Relaxed structures from a DFT study of C on Se's site in free-standing monolayer WSe2 (2H) under 2% biaxial compression

They can include metastable forms and reference structures, such as a clean host or a free molecule. Learned potentials proposed many of the starting structures, and made any amorphous part.

A slab (CSe71W36, charge +2), relaxed in r2SCAN+rVV10:
108
Lattice="19.3992 0 0 -9.6996 16.8002 0 0 0 19" pbc="T T F"
Se 0.002 1.867 7.674
Se 16.126 1.86 7.842
Se 8.057 15.834 7.842
Se 3.269 1.853 7.856
Se 6.481 1.867 7.916
Se 9.702 1.87 7.931
Se 12.915 1.864 7.913
Se -1.624 4.692 7.856
Se 1.624 4.705 7.854
Se 4.861 4.672 7.91
Se 8.088 4.666 7.936
Se 11.311 4.672 7.934
Se 14.544 4.674 7.912
Se -3.242 7.481 7.918
Se 0.001 7.498 7.893
Se 3.24 7.479 7.916
Se 6.47 7.471 7.935
Se 9.704 7.468 7.942
Se 12.93 7.467 7.937
Se -4.848 10.267 7.934
Se -1.619 10.271 7.927
Se 1.616 10.276 7.925
Se 4.854 10.266 7.93
Se 8.084 10.259 7.934
Se 11.316 10.264 7.938
Se -6.459 13.051 7.919
Se -3.23 13.062 7.927
Se 0.002 13.067 7.927
Se 3.225 13.057 7.921
Se 6.456 13.052 7.913
Se 9.705 13.057 7.912
Se -8.064 15.847 7.858
Se -4.821 15.851 7.894
Se -1.609 15.861 7.926
Se 1.605 15.865 7.921
Se 4.826 15.853 7.891
W -0.018 0.046 9.482
W 16.17 0.002 9.544
W -1.584 2.762 9.48
W 1.584 2.783 9.488
W 6.468 0 9.606
W 9.697 0.002 9.62
W 4.838 2.793 9.585
W 8.083 2.794 9.622
W 11.321 2.802 9.621
W 14.558 2.791 9.58
W -3.211 5.596 9.586
W -0.002 5.612 9.556
W 3.224 5.592 9.584
W 6.466 5.6 9.619
W 9.697 5.602 9.632
W 12.937 5.594 9.62
W -4.85 8.402 9.625
W -1.614 8.394 9.607
W 1.617 8.402 9.605
W 4.845 8.401 9.622
W 8.085 8.396 9.632
W 11.32 8.402 9.633
W -6.464 11.198 9.625
W -3.231 11.202 9.623
W -0.004 11.203 9.619
W 3.235 11.196 9.619
W 6.47 11.204 9.621
W 9.696 11.205 9.62
W -8.076 14.02 9.586
W -4.854 14.004 9.608
W -1.614 13.995 9.62
W 1.62 14.002 9.617
W 4.843 14 9.601
W 8.081 14.01 9.58
W -6.454 16.79 9.558
W 3.232 16.794 9.601
C 0.019 1.874 10.336
Se 3.164 1.859 11.232
Se 16.234 1.86 11.229
Se -1.572 4.595 11.227
Se 1.576 4.613 11.232
Se -8.122 15.941 11.228
Se 8.109 15.926 11.229
Se 6.443 1.866 11.297
Se 9.704 1.866 11.314
Se 12.956 1.861 11.293
Se 14.579 4.649 11.283
Se 4.827 4.653 11.287
Se 8.075 4.66 11.316
Se 11.323 4.664 11.317
Se -3.221 7.447 11.299
Se 0.003 7.447 11.286
Se 3.221 7.446 11.296
Se 6.458 7.463 11.316
Se 9.703 7.468 11.326
Se 12.941 7.458 11.318
Se -4.845 10.268 11.318
Se -1.615 10.256 11.308
Se 1.615 10.262 11.307
Se 4.852 10.269 11.313
Se 8.083 10.273 11.317
Se 11.313 10.278 11.318
Se -6.478 13.086 11.299
Se -3.24 13.073 11.308
Se 0.005 13.068 11.312
Se 3.239 13.069 11.306
Se 6.473 13.09 11.292
Se 9.7 13.099 11.284
Se -4.864 15.878 11.288
Se -1.622 15.867 11.307
Se 1.623 15.87 11.306
Se 4.875 15.881 11.274

A slab (CSe71W36, charge +1, net moment 1 μB), relaxed in r2SCAN+rVV10:
108
Lattice="19.3992 0 0 -9.6996 16.8002 0 0 0 19" pbc="T T F"
Se 0.002 1.866 7.676
Se 3.268 1.855 7.859
Se 6.482 1.865 7.919
Se 9.701 1.869 7.934
Se 12.916 1.864 7.916
Se 16.131 1.859 7.851
Se -1.625 4.696 7.858
Se 1.626 4.703 7.857
Se 4.859 4.67 7.913
Se 8.087 4.667 7.938
Se 11.312 4.67 7.937
Se 14.544 4.672 7.915
Se -3.24 7.481 7.918
Se 0.001 7.497 7.896
Se 3.24 7.48 7.918
Se 6.47 7.469 7.938
Se 9.702 7.467 7.945
Se 12.93 7.467 7.939
Se -4.85 10.266 7.936
Se -1.619 10.273 7.928
Se 1.617 10.276 7.927
Se 4.853 10.265 7.934
Se 8.084 10.261 7.937
Se 11.317 10.263 7.939
Se -6.458 13.052 7.919
Se -3.228 13.062 7.929
Se 0.001 13.066 7.93
Se 3.226 13.059 7.925
Se 6.457 13.053 7.916
Se 9.703 13.058 7.914
Se -8.061 15.845 7.86
Se 8.057 15.838 7.851
Se -4.823 15.851 7.896
Se -1.609 15.862 7.928
Se 1.607 15.864 7.925
Se 4.826 15.852 7.894
W -0.009 0.048 9.486
W -1.576 2.768 9.485
W 1.578 2.78 9.489
W 6.467 -0.001 9.607
W 9.698 0 9.622
W 16.164 -0.001 9.551
W 4.84 2.791 9.587
W 8.082 2.796 9.624
W 11.321 2.8 9.623
W 14.558 2.789 9.584
W -3.215 5.598 9.586
W -0.001 5.609 9.556
W 3.223 5.595 9.586
W 6.463 5.598 9.621
W 9.699 5.599 9.633
W 12.938 5.595 9.621
W -4.848 8.398 9.625
W -1.614 8.397 9.607
W 1.616 8.402 9.606
W 4.846 8.399 9.623
W 8.084 8.398 9.632
W 11.319 8.401 9.633
W -6.465 11.201 9.625
W -3.232 11.201 9.623
W -0.001 11.201 9.62
W 3.235 11.198 9.621
W 6.469 11.204 9.622
W 9.698 11.205 9.621
W -8.076 14.016 9.587
W -4.851 14.002 9.608
W -1.615 13.997 9.62
W 1.618 14.001 9.619
W 4.846 14 9.604
W 8.079 14.01 9.584
W -6.456 16.793 9.558
W 3.233 16.796 9.604
C 0.011 1.868 10.345
Se 3.163 1.86 11.231
Se 16.237 1.86 11.229
Se -1.573 4.601 11.229
Se 1.577 4.611 11.231
Se -8.118 15.936 11.229
Se 8.111 15.928 11.23
Se 6.444 1.865 11.298
Se 9.702 1.866 11.314
Se 12.956 1.862 11.296
Se 14.579 4.649 11.284
Se 4.825 4.651 11.287
Se 8.075 4.661 11.316
Se 11.324 4.663 11.317
Se -3.22 7.448 11.298
Se 0.002 7.445 11.284
Se 3.22 7.448 11.297
Se 6.459 7.462 11.316
Se 9.702 7.467 11.324
Se 12.941 7.459 11.317
Se -4.847 10.267 11.316
Se -1.615 10.258 11.308
Se 1.615 10.261 11.307
Se 4.851 10.268 11.313
Se 8.084 10.274 11.316
Se 11.315 10.276 11.317
Se -6.476 13.086 11.299
Se -3.239 13.072 11.308
Se 0.003 13.067 11.311
Se 3.239 13.07 11.306
Se 6.474 13.088 11.295
Se 9.7 13.098 11.285
Se -4.866 15.877 11.286
Se -1.622 15.868 11.308
Se 1.624 15.869 11.306
Se 4.872 15.879 11.278

A slab (CSe71W36, charge +1, net moment 3 μB), relaxed in r2SCAN+rVV10:
108
Lattice="19.3992 0 0 -9.6996 16.8002 0 0 0 19" pbc="T T F"
Se 0 1.866 7.667
Se 3.254 1.866 7.869
Se 6.476 1.866 7.926
Se 9.699 1.868 7.945
Se 12.922 1.866 7.925
Se 16.144 1.865 7.867
Se -1.626 4.684 7.869
Se 1.627 4.685 7.869
Se 4.861 4.673 7.921
Se 8.087 4.668 7.947
Se 11.311 4.668 7.946
Se 14.538 4.672 7.921
Se -3.238 7.475 7.925
Se -0.001 7.485 7.906
Se 3.238 7.475 7.926
Se 6.47 7.469 7.947
Se 12.929 7.469 7.946
Se -4.852 10.265 7.944
Se -1.618 10.272 7.936
Se 1.618 10.272 7.936
Se 4.851 10.265 7.945
Se 8.082 10.262 7.946
Se 11.317 10.261 7.946
Se -6.462 13.057 7.925
Se -3.229 13.062 7.936
Se -0.001 13.066 7.94
Se 3.228 13.062 7.936
Se 6.46 13.057 7.925
Se 9.699 13.053 7.921
Se -8.073 15.849 7.87
Se 8.071 15.847 7.866
Se -4.834 15.857 7.906
Se -1.612 15.865 7.936
Se 1.61 15.864 7.936
Se 4.833 15.857 7.908
Se 9.699 7.466 7.954
W -0.004 0.089 9.501
W -1.54 2.752 9.501
W 1.537 2.754 9.502
W 3.231 0.002 9.566
W 6.461 -0.001 9.615
W 9.699 -0.002 9.631
W 12.936 0 9.615
W 16.171 0.002 9.565
W 4.84 2.798 9.596
W 8.077 2.798 9.632
W 11.321 2.798 9.632
W 14.559 2.796 9.595
W -3.226 5.592 9.595
W 0.002 5.596 9.566
W 3.227 5.592 9.596
W 6.464 5.598 9.63
W 9.7 5.598 9.642
W 12.934 5.598 9.629
W -4.845 8.395 9.632
W -1.615 8.395 9.615
W 1.614 8.395 9.615
W 4.845 8.396 9.632
W 8.082 8.4 9.642
W 11.317 8.4 9.642
W -6.468 11.206 9.632
W -3.233 11.199 9.631
W 0 11.198 9.629
W 3.232 11.2 9.631
W 6.467 11.205 9.632
W 9.699 11.202 9.629
W -8.086 14.009 9.595
W -4.853 14.004 9.615
W -1.618 14 9.629
W 1.617 14 9.629
W 4.851 14.002 9.615
W 8.085 14.01 9.595
C 0 1.866 10.489
Se 3.15 1.87 11.243
Se 16.249 1.87 11.243
Se -1.578 4.591 11.241
Se 1.579 4.592 11.244
Se -8.129 15.937 11.241
Se 8.127 15.936 11.244
Se 6.438 1.865 11.307
Se 9.699 1.865 11.322
Se 12.96 1.865 11.307
Se 4.826 4.652 11.297
Se 8.075 4.662 11.326
Se 11.324 4.662 11.326
Se 14.573 4.652 11.296
Se -3.218 7.442 11.307
Se -0.001 7.433 11.291
Se 3.218 7.443 11.307
Se 6.459 7.461 11.326
Se 9.699 7.466 11.333
Se 12.94 7.461 11.326
Se -4.85 10.266 11.321
Se -1.615 10.256 11.316
Se 1.615 10.256 11.317
Se 4.849 10.267 11.322
Se 8.083 10.275 11.326
Se 11.316 10.275 11.326
Se -6.48 13.091 11.307
Se -3.241 13.072 11.316
Se -0.001 13.066 11.32
Se 3.24 13.073 11.317
Se 6.479 13.091 11.307
Se 9.699 13.094 11.296
Se -4.878 15.882 11.292
Se -1.626 15.87 11.316
Se 1.626 15.869 11.317
Se 4.878 15.883 11.289

A slab (CSe71W36), relaxed in r2SCAN+rVV10:
108
Lattice="19.3992 0 0 -9.6996 16.8002 0 0 0 19" pbc="T T F"
Se 0.001 1.866 7.676
Se 3.268 1.857 7.861
Se 6.483 1.864 7.921
Se 9.7 1.868 7.939
Se 12.917 1.864 7.921
Se 16.133 1.857 7.861
Se -1.625 4.7 7.861
Se 1.626 4.7 7.861
Se 4.857 4.67 7.918
Se 8.086 4.668 7.942
Se 11.314 4.668 7.942
Se 14.544 4.67 7.918
Se -3.239 7.481 7.921
Se 0.001 7.496 7.899
Se 3.24 7.481 7.921
Se 6.47 7.468 7.942
Se 9.7 7.466 7.949
Se 12.93 7.468 7.942
Se -4.851 10.265 7.939
Se -1.618 10.275 7.93
Se 1.619 10.275 7.93
Se 4.852 10.265 7.939
Se 8.084 10.262 7.942
Se 11.317 10.262 7.942
Se -6.456 13.053 7.921
Se -3.226 13.06 7.93
Se 0.001 13.066 7.934
Se 3.227 13.06 7.93
Se 6.457 13.053 7.921
Se 9.7 13.059 7.918
Se -8.058 15.841 7.861
Se 8.059 15.841 7.861
Se -4.823 15.851 7.898
Se -1.608 15.863 7.93
Se 1.609 15.863 7.93
Se 4.824 15.851 7.899
W 0 0.052 9.491
W -1.571 2.773 9.491
W 1.572 2.773 9.491
W 9.7 -0.001 9.624
W 4.843 2.788 9.588
W 8.08 2.798 9.626
W 11.32 2.798 9.626
W 14.558 2.788 9.588
W -3.219 5.598 9.588
W 0.001 5.608 9.557
W 3.22 5.598 9.588
W 6.462 5.596 9.624
W 9.7 5.598 9.635
W 12.939 5.596 9.624
W -4.846 8.397 9.626
W -1.614 8.4 9.608
W 1.616 8.4 9.609
W 4.847 8.397 9.626
W 8.082 8.4 9.636
W 11.318 8.4 9.635
W -6.466 11.203 9.626
W -3.232 11.2 9.624
W 0.001 11.2 9.622
W 3.233 11.2 9.625
W 6.467 11.203 9.626
W 9.7 11.206 9.624
W -8.077 14.012 9.588
W -4.848 14 9.608
W -1.616 13.999 9.622
W 1.617 13.999 9.622
W 4.849 14 9.609
W 8.078 14.012 9.588
W -6.458 16.795 9.557
W -3.233 16.798 9.608
W 3.234 16.797 9.608
W 6.459 16.795 9.557
C 0 1.866 10.354
Se 3.162 1.86 11.23
Se 16.238 1.86 11.23
Se -1.575 4.607 11.23
Se 1.576 4.607 11.23
Se -8.113 15.932 11.23
Se 8.114 15.932 11.23
Se 6.444 1.862 11.299
Se 9.7 1.865 11.315
Se 12.956 1.862 11.299
Se 4.822 4.649 11.287
Se 14.579 4.649 11.287
Se 8.075 4.662 11.318
Se 11.326 4.662 11.318
Se -3.218 7.448 11.299
Se 0.001 7.445 11.284
Se 3.219 7.448 11.299
Se 6.459 7.46 11.318
Se 9.7 7.466 11.324
Se 12.941 7.46 11.318
Se -4.848 10.267 11.315
Se -1.615 10.259 11.309
Se 1.616 10.259 11.309
Se 4.85 10.267 11.315
Se 8.085 10.276 11.318
Se 11.316 10.276 11.318
Se -6.474 13.087 11.299
Se -3.238 13.071 11.309
Se 0 13.066 11.313
Se 3.239 13.071 11.309
Se 6.475 13.087 11.299
Se 9.7 13.099 11.287
Se -4.868 15.877 11.284
Se -1.623 15.868 11.309
Se 1.624 15.868 11.309
Se 4.869 15.877 11.284

A slab (CSe71W36, net moment 2 μB), relaxed in r2SCAN+rVV10:
108
Lattice="19.3992 0 0 -9.6996 16.8002 0 0 0 19" pbc="T T F"
Se 0.001 1.867 7.669
Se 3.253 1.864 7.877
Se 6.474 1.867 7.93
Se 9.701 1.868 7.945
Se 12.922 1.866 7.923
Se 16.144 1.867 7.861
Se -1.624 4.681 7.872
Se 1.628 4.689 7.867
Se 4.863 4.672 7.919
Se 8.087 4.667 7.948
Se 11.313 4.669 7.946
Se 14.542 4.673 7.924
Se -3.237 7.476 7.925
Se 0 7.486 7.907
Se 3.238 7.474 7.929
Se 6.471 7.47 7.947
Se 12.931 7.469 7.948
Se -4.85 10.266 7.947
Se -1.618 10.271 7.939
Se 1.617 10.273 7.935
Se 4.853 10.266 7.944
Se 8.083 10.261 7.946
Se 11.318 10.264 7.949
Se -6.461 13.059 7.928
Se -3.231 13.064 7.941
Se 0 13.067 7.941
Se 3.227 13.061 7.934
Se 6.461 13.058 7.925
Se 9.703 13.055 7.922
Se 8.07 15.844 7.859
Se -8.074 15.855 7.88
Se -4.832 15.857 7.906
Se -1.612 15.865 7.939
Se 1.61 15.865 7.935
Se 4.835 15.858 7.909
Se 9.702 7.467 7.955
W -0.021 0.088 9.503
W -1.545 2.746 9.498
W 1.537 2.765 9.507
W 6.46 -0.002 9.617
W 9.699 0 9.63
W 12.935 0.001 9.613
W 16.181 0.006 9.559
W 4.839 2.803 9.598
W 8.08 2.796 9.632
W 11.324 2.799 9.631
W 14.56 2.792 9.593
W -3.221 5.597 9.596
W 0.006 5.597 9.565
W 3.231 5.587 9.596
W 6.463 5.599 9.629
W 9.7 5.599 9.641
W 12.936 5.596 9.629
W -4.844 8.396 9.633
W -1.615 8.392 9.616
W 1.613 8.4 9.615
W 4.846 8.398 9.631
W 8.084 8.4 9.641
W 11.32 8.401 9.642
W -6.464 11.206 9.634
W -3.232 11.201 9.632
W 0 11.199 9.629
W 3.233 11.2 9.629
W 6.47 11.205 9.63
W 9.697 11.204 9.629
W -8.084 14.008 9.598
W -4.856 14.008 9.618
W -1.615 14 9.63
W 1.619 14.001 9.628
W 4.848 14.001 9.612
W 8.088 14.011 9.593
W -6.458 16.798 9.571
C 0.015 1.866 10.483
Se 3.151 1.871 11.243
Se 16.25 1.869 11.242
Se -1.574 4.586 11.237
Se 1.581 4.599 11.247
Se -8.132 15.942 11.237
Se 8.123 15.932 11.247
Se 6.438 1.867 11.306
Se 9.702 1.866 11.32
Se 12.961 1.864 11.305
Se 4.829 4.655 11.3
Se 8.075 4.662 11.324
Se 11.325 4.662 11.325
Se 14.577 4.65 11.292
Se -3.217 7.443 11.309
Se 0.001 7.434 11.29
Se 3.218 7.442 11.303
Se 6.459 7.463 11.324
Se 9.701 7.466 11.331
Se 12.942 7.46 11.325
Se -4.847 10.266 11.322
Se -1.614 10.255 11.314
Se 1.616 10.259 11.315
Se 4.85 10.268 11.319
Se 8.083 10.275 11.325
Se 11.316 10.277 11.324
Se -6.48 13.091 11.31
Se -3.241 13.074 11.315
Se 0.003 13.067 11.319
Se 3.241 13.072 11.314
Se 6.479 13.092 11.302
Se 9.699 13.095 11.296
Se -4.874 15.882 11.298
Se -1.625 15.87 11.315
Se 1.627 15.871 11.314
Se 4.883 15.885 11.281

A slab (CSe71W36), relaxed in HSE06:
108
Lattice="19.3288 0 0 -9.6644 16.7392 0 0 0 19" pbc="T T F"
Se 0 1.86 7.687
Se 3.258 1.851 7.853
Se 6.46 1.859 7.916
Se 9.665 1.862 7.934
Se 12.869 1.858 7.916
Se 16.071 1.85 7.853
Se -1.621 4.686 7.853
Se 1.621 4.686 7.853
Se 4.84 4.654 7.913
Se 8.057 4.652 7.937
Se 11.272 4.652 7.937
Se 14.489 4.654 7.913
Se 6.447 7.441 7.937
Se 9.665 7.439 7.945
Se 12.882 7.441 7.937
Se -3.228 7.455 7.916
Se 0 7.47 7.894
Se 3.229 7.455 7.916
Se -4.834 10.228 7.934
Se -1.612 10.238 7.925
Se 1.613 10.238 7.925
Se 4.834 10.228 7.934
Se 8.054 10.225 7.937
Se 11.275 10.225 7.937
Se -6.433 13.006 7.916
Se -3.214 13.013 7.925
Se 0 13.019 7.929
Se 3.215 13.013 7.925
Se 6.434 13.005 7.916
Se 9.665 13.011 7.913
Se -8.027 15.782 7.853
Se -4.805 15.794 7.894
Se -1.602 15.806 7.925
Se 1.602 15.806 7.925
Se 4.806 15.794 7.894
Se 8.027 15.782 7.853
W 0 0.042 9.48
W -1.574 2.768 9.48
W 1.574 2.769 9.48
W 0 5.588 9.547
W -6.436 16.735 9.547
W 6.436 16.735 9.547
W 9.665 -0.001 9.616
W 4.824 2.779 9.58
W 8.051 2.789 9.618
W 11.278 2.788 9.618
W 14.505 2.779 9.58
W -3.208 5.578 9.58
W 3.208 5.578 9.58
W 6.438 5.577 9.616
W 9.665 5.578 9.628
W 12.891 5.577 9.616
W -4.829 8.367 9.618
W -1.609 8.371 9.6
W 1.61 8.371 9.6
W 4.83 8.367 9.618
W 8.053 8.37 9.628
W 11.277 8.37 9.628
W -6.443 11.163 9.618
W -3.221 11.16 9.616
W 0 11.16 9.614
W 3.221 11.16 9.616
W 6.444 11.163 9.618
W 9.665 11.165 9.615
W -4.83 13.95 9.6
W -1.61 13.949 9.614
W 1.611 13.949 9.614
W 4.831 13.95 9.6
W -8.048 13.962 9.579
W 8.048 13.962 9.579
W -3.221 16.738 9.6
W 3.221 16.737 9.6
C 0 1.86 10.332
Se 3.151 1.853 11.219
Se 16.178 1.853 11.219
Se -1.57 4.592 11.219
Se 1.57 4.592 11.219
Se -8.083 15.873 11.219
Se 8.083 15.873 11.219
Se 6.42 1.857 11.287
Se 9.665 1.859 11.303
Se 12.909 1.857 11.287
Se 4.804 4.633 11.275
Se 8.045 4.646 11.307
Se 11.284 4.646 11.306
Se 14.525 4.633 11.275
Se -3.207 7.421 11.287
Se 0 7.418 11.271
Se 3.208 7.421 11.287
Se 6.435 7.434 11.306
Se 9.665 7.44 11.313
Se 12.894 7.434 11.306
Se -4.831 10.23 11.303
Se -1.609 10.222 11.297
Se 1.61 10.222 11.297
Se 4.832 10.23 11.303
Se 8.055 10.239 11.306
Se 11.274 10.239 11.306
Se -6.452 13.041 11.287
Se -3.227 13.024 11.297
Se 0 13.019 11.3
Se 3.227 13.024 11.297
Se 6.452 13.041 11.287
Se 9.665 13.052 11.275
Se -4.851 15.82 11.27
Se -1.618 15.812 11.297
Se 1.618 15.812 11.297
Se 4.851 15.82 11.27

A slab (CSe71W36, charge -1, net moment 1 μB), relaxed in r2SCAN+rVV10:
108
Lattice="19.3992 0 0 -9.6996 16.8002 0 0 0 19" pbc="T T F"
Se 0.001 1.866 7.669
Se 3.254 1.864 7.873
Se 6.475 1.865 7.93
Se 9.7 1.868 7.949
Se 12.925 1.865 7.93
Se 16.146 1.865 7.872
Se -1.625 4.685 7.872
Se 1.626 4.685 7.873
Se 4.858 4.67 7.925
Se 14.542 4.671 7.925
Se -3.236 7.474 7.93
Se 0 7.484 7.91
Se 3.237 7.474 7.93
Se -4.851 10.266 7.949
Se -1.617 10.272 7.941
Se 1.618 10.272 7.941
Se 4.851 10.266 7.949
Se -6.461 13.06 7.93
Se -3.229 13.063 7.941
Se 0 13.066 7.944
Se 3.23 13.063 7.941
Se 6.462 13.06 7.93
Se 9.7 13.058 7.925
Se -8.071 15.85 7.873
Se 8.072 15.85 7.872
Se -4.834 15.857 7.91
Se -1.611 15.865 7.941
Se 1.612 15.865 7.941
Se 4.835 15.857 7.91
Se 8.086 4.667 7.951
Se 11.314 4.667 7.951
Se 6.469 7.468 7.951
Se 9.7 7.466 7.958
Se 12.931 7.468 7.95
Se 8.083 10.264 7.95
Se 11.317 10.263 7.951
W 0 0.089 9.506
W -1.538 2.755 9.506
W 1.539 2.754 9.506
W 3.231 0.001 9.567
W 6.462 -0.001 9.618
W 9.7 -0.001 9.633
W 12.938 -0.001 9.618
W 16.169 0.001 9.567
W 4.84 2.796 9.599
W 8.078 2.796 9.634
W 11.323 2.796 9.634
W 14.56 2.796 9.598
W -3.225 5.592 9.598
W 0 5.597 9.567
W 3.225 5.592 9.599
W 6.462 5.597 9.632
W 9.7 5.597 9.643
W 12.938 5.597 9.632
W -4.844 8.396 9.634
W -1.613 8.396 9.618
W 1.614 8.396 9.618
W 4.844 8.396 9.634
W 8.081 8.401 9.643
W 11.319 8.401 9.643
W -6.466 11.206 9.634
W -3.232 11.2 9.633
W 0 11.199 9.631
W 3.233 11.2 9.633
W 6.467 11.206 9.634
W 9.7 11.205 9.632
W -8.085 14.01 9.598
W -4.851 14.004 9.618
W -1.617 14 9.631
W 1.618 14 9.631
W 4.852 14.004 9.617
W 8.086 14.01 9.598
C 0.001 1.866 10.483
Se 3.149 1.869 11.243
Se 16.251 1.869 11.243
Se -1.577 4.592 11.243
Se 1.578 4.592 11.243
Se -8.128 15.938 11.243
Se 8.128 15.938 11.243
Se 6.438 1.864 11.308
Se 9.7 1.865 11.322
Se 12.962 1.864 11.308
Se 4.824 4.651 11.298
Se 8.074 4.661 11.325
Se 11.326 4.661 11.325
Se 14.576 4.651 11.297
Se -3.217 7.442 11.308
Se 0 7.433 11.292
Se 3.218 7.442 11.308
Se 6.458 7.461 11.325
Se 9.7 7.466 11.331
Se 12.942 7.461 11.325
Se -4.849 10.267 11.322
Se -1.615 10.256 11.316
Se 1.616 10.256 11.316
Se 4.849 10.267 11.321
Se 8.084 10.277 11.325
Se 11.316 10.276 11.325
Se -6.479 13.092 11.308
Se -3.241 13.073 11.316
Se 0.001 13.066 11.32
Se 3.242 13.073 11.316
Se 6.48 13.092 11.307
Se 9.7 13.097 11.297
Se -4.878 15.883 11.292
Se -1.626 15.87 11.316
Se 1.627 15.87 11.316
Se 4.879 15.883 11.291

A slab (CSe71W36, charge -1, net moment 1 μB), relaxed in HSE06:
108
Lattice="19.3288 0 0 -9.6644 16.7392 0 0 0 19" pbc="T T F"
Se 0 1.859 7.675
Se 3.243 1.858 7.87
Se 6.452 1.859 7.929
Se 9.665 1.861 7.949
Se 12.878 1.859 7.93
Se 16.086 1.857 7.871
Se -1.619 4.669 7.87
Se 1.619 4.67 7.87
Se 4.841 4.655 7.924
Se 14.489 4.654 7.925
Se -3.225 7.447 7.93
Se 3.225 7.448 7.93
Se 0 7.459 7.91
Se -4.833 10.229 7.949
Se -1.612 10.235 7.941
Se 1.612 10.235 7.941
Se 4.834 10.229 7.949
Se -6.438 13.012 7.93
Se -3.217 13.015 7.941
Se 0 13.019 7.945
Se 3.217 13.016 7.942
Se 6.438 13.012 7.93
Se 9.664 13.01 7.925
Se -8.041 15.792 7.87
Se -4.815 15.799 7.909
Se -1.605 15.807 7.941
Se 1.605 15.807 7.941
Se 4.815 15.799 7.91
Se 8.041 15.791 7.871
Se 8.057 4.651 7.951
Se 11.273 4.651 7.951
Se 6.446 7.442 7.951
Se 9.665 7.44 7.959
Se 12.884 7.442 7.951
Se 8.053 10.226 7.951
Se 11.276 10.226 7.951
W 0 0.085 9.499
W -1.536 2.746 9.499
W 1.536 2.747 9.499
W 3.22 0.001 9.561
W 6.438 -0.001 9.613
W 9.664 -0.001 9.63
W 12.891 -0.001 9.614
W 16.109 0.001 9.563
W 4.821 2.787 9.593
W 8.048 2.787 9.63
W 11.281 2.787 9.631
W 14.508 2.787 9.595
W -3.213 5.571 9.594
W 0 5.578 9.562
W 3.214 5.572 9.593
W 6.439 5.577 9.628
W 9.665 5.577 9.64
W 12.891 5.577 9.628
W -4.827 8.366 9.631
W -1.607 8.366 9.614
W 1.608 8.366 9.614
W 4.827 8.366 9.631
W 8.052 8.371 9.64
W 11.277 8.371 9.64
W -6.443 11.166 9.63
W -3.221 11.16 9.63
W 0 11.159 9.629
W 3.221 11.16 9.63
W 6.443 11.166 9.631
W 9.664 11.165 9.628
W -1.611 13.949 9.628
W 1.611 13.95 9.629
W -8.057 13.96 9.594
W -4.833 13.954 9.613
W 4.834 13.954 9.615
W 8.056 13.96 9.594
C 0 1.86 10.478
Se 3.138 1.863 11.234
Se 16.191 1.862 11.235
Se -1.571 4.575 11.235
Se 1.572 4.576 11.234
Se -8.097 15.881 11.234
Se 8.099 15.88 11.235
Se 6.413 1.858 11.299
Se 9.664 1.859 11.315
Se 12.916 1.858 11.3
Se 4.806 4.634 11.289
Se 8.045 4.645 11.318
Se 11.285 4.645 11.318
Se 14.524 4.634 11.29
Se -3.205 7.414 11.299
Se 0 7.406 11.283
Se 3.206 7.415 11.299
Se 6.434 7.434 11.318
Se 9.665 7.439 11.325
Se 12.895 7.434 11.318
Se -4.832 10.23 11.314
Se -1.609 10.219 11.309
Se 1.61 10.219 11.31
Se 4.832 10.229 11.315
Se 8.054 10.24 11.318
Se 11.275 10.24 11.318
Se -6.456 13.046 11.299
Se -3.23 13.026 11.309
Se 0 13.019 11.314
Se 3.23 13.026 11.31
Se 6.457 13.045 11.3
Se 9.665 13.05 11.29
Se -4.861 15.826 11.283
Se -1.621 15.813 11.309
Se 1.62 15.813 11.31
Se 4.861 15.826 11.284
